Relaxed point defects in TaS2Cl2 (P-1)

Each is one defect in a periodic cell, named by the atoms that it adds and removes. Nearby atoms may have rearranged, and its site needn't be the most stable one. Unless it was free, the lattice is the bulk crystal's, which may come from another functional.

One interstitial H atom (Cl20HS20Ta10, charge +1), loosely relaxed in r2SCAN+rVV10:
51
Lattice="-6.656 3.9552 6.3947 -8.9317 1.5871 -6.339 0.0032 -11.0781 -0.1775" pbc="T T T"
Ta -8.855 -8.031 -6.413
Ta -8.907 0.17 -6.312
Cl -7.691 -6.327 -4.976
Cl -7.738 -1.633 -4.921
S -8.738 1.557 -4.258
S -9.483 -5.513 -2.119
S -3.252 -5.513 -2.085
S -12.62 0.042 -2.022
S -6.391 0.024 -1.997
Cl -4.283 -8.759 -1.543
Cl -7.391 -7.833 -1.532
Cl -13.632 -3.223 -1.468
Cl -7.418 -3.206 -1.468
Cl -10.512 -2.263 -1.459
Cl -4.313 -2.318 -1.437
Cl -10.534 2.33 -1.385
Cl -13.647 3.288 -1.364
S -1.91 -0.27 -1.207
H -2.24 -10.066 -0.983
S -11.147 -5.529 -0.979
S -4.925 -5.538 -0.952
S -14.269 0.01 -0.858
S -8.055 0.008 -0.855
Ta -9.326 -6.957 -0.099
Ta -3.11 -6.957 -0.07
Ta -9.332 -4.119 -0.06
Ta -3.118 -4.132 -0.02
Ta -12.418 -1.406 -0.014
Ta -6.239 -1.431 0.015
Ta -12.444 1.428 0.035
Ta -6.236 1.406 0.063
S -13.735 -5.551 0.82
S -1.279 -5.56 0.846
S -7.506 -5.55 0.811
S -10.628 0.005 0.929
S -4.411 -0.032 0.929
Cl -1.907 -8.89 1.275
Cl -5.003 -7.885 1.341
Cl -11.269 -3.26 1.385
Cl -5.036 -3.276 1.42
Cl -8.149 -2.34 1.424
Cl -1.904 -2.291 1.41
Cl -8.151 2.286 1.508
Cl -11.261 3.221 1.496
S -9.17 -5.565 1.954
S -2.94 -5.581 1.994
S -12.308 -0.022 2.051
S -6.068 -0.044 2.075
S -6.732 -7.009 4.225
Cl -7.801 -3.886 4.896
Cl -7.812 0.734 4.963

One interstitial H atom (Cl20HS20Ta10, charge -1), relaxed in r2SCAN+rVV10:
51
Lattice="-6.656 3.9552 6.3947 -8.9317 1.5871 -6.339 0.0032 -11.0781 -0.1775" pbc="T T T"
Cl -7.75 -6.31 -5.039
Cl -7.769 -1.73 -4.957
S -8.792 1.525 -4.284
S -9.516 -5.557 -2.17
S -12.649 -0.001 -2.077
S -6.441 0.002 -2.093
Cl -4.378 -8.774 -1.647
Cl -7.447 -7.86 -1.59
Cl -4.357 -2.321 -1.55
Cl -13.673 -3.258 -1.516
Cl -7.459 -3.25 -1.548
Cl -10.558 -2.322 -1.52
Cl -10.573 2.286 -1.431
Cl -13.662 3.232 -1.396
S -11.178 -5.574 -1.028
S -14.316 -0.03 -0.939
S -8.093 -0.028 -0.938
S -1.849 -0.025 -0.881
S -5.116 -5.565 -0.766
Ta -3.218 -6.943 -0.203
Ta -0.033 -9.699 -0.146
Ta -9.347 -6.994 -0.147
Ta -9.351 -4.173 -0.116
Ta -3.223 -4.201 -0.149
Ta -12.483 -1.46 -0.067
Ta -6.25 -1.458 -0.086
Ta -0.029 -1.451 -0.006
Ta -12.495 1.373 -0.01
Ta -6.263 1.38 -0.024
S -1.351 -5.587 0.689
S -13.783 -5.581 0.788
S -7.511 -5.594 0.802
S -10.662 -0.055 0.844
S -4.433 -0.052 0.82
Cl -1.958 -8.826 1.27
Cl -5.062 -8.015 1.317
Cl -11.302 -3.294 1.319
Cl -8.176 -2.374 1.301
Cl -5.076 -3.193 1.39
Cl -1.945 -2.373 1.388
Cl -8.202 2.228 1.434
Cl -11.298 3.16 1.439
S -9.256 -5.609 1.892
S -2.986 -5.613 1.883
S -12.312 -0.088 1.999
S -6.086 -0.077 1.978
H -8.214 -1.55 3.893
S -9.561 -1.563 4.12
S -6.839 -7.133 4.193
Cl -7.847 -4.008 4.809
Cl -7.852 0.825 4.904

One interstitial H atom (Cl20HS20Ta10, atomic moments summing to 0.7 μB), loosely relaxed in r2SCAN+rVV10:
51
Lattice="-6.656 3.9552 6.3947 -8.9317 1.5871 -6.339 0.0032 -11.0781 -0.1775" pbc="T T T"
Cl -7.763 -6.271 -5.041
Cl -7.775 -1.687 -4.986
S -8.797 1.549 -4.308
S -9.523 -5.51 -2.07
S -3.222 -5.505 -2.13
S -12.628 0.022 -2.095
S -6.411 0.035 -2.037
Cl -7.437 -7.908 -1.599
Cl -4.324 -8.745 -1.544
Cl -13.668 -3.222 -1.519
Cl -7.451 -3.125 -1.527
Cl -10.523 -2.304 -1.47
Cl -4.302 -2.268 -1.489
Cl -10.541 2.345 -1.409
Cl -13.652 3.28 -1.425
S -4.962 -5.523 -1.06
S -14.31 0.007 -0.975
S -11.141 -5.532 -0.857
S -8.06 0.01 -0.877
S -1.841 0.014 -0.893
Ta -0.021 -9.657 -0.158
Ta -9.301 -7.005 -0.055
Ta -3.14 -6.946 -0.119
Ta -3.144 -4.122 -0.084
Ta -12.493 -1.416 -0.068
Ta -9.306 -4.09 -0.001
Ta -6.221 -1.418 -0.036
Ta -12.498 1.409 -0.03
Ta -6.235 1.414 0.024
S -7.445 -5.554 0.476
S -13.78 -5.545 0.776
S -1.316 -5.545 0.795
S -10.672 -0.015 0.839
S -4.405 -0.013 0.893
Cl -1.949 -8.791 1.293
Cl -5.065 -7.856 1.302
Cl -5.076 -3.271 1.354
Cl -11.307 -3.161 1.377
Cl -8.157 -2.33 1.403
Cl -1.935 -2.331 1.381
Cl -8.182 2.264 1.485
Cl -11.304 3.095 1.462
S -2.98 -5.564 1.938
S -9.604 -5.596 2.02
S -12.332 -0.031 1.985
S -6.067 -0.041 2.036
H -10.956 -5.604 2.243
S -6.842 -7.076 4.17
Cl -7.85 -3.875 4.842
Cl -7.854 0.758 4.905
Ta -6.668 2.54 6.358
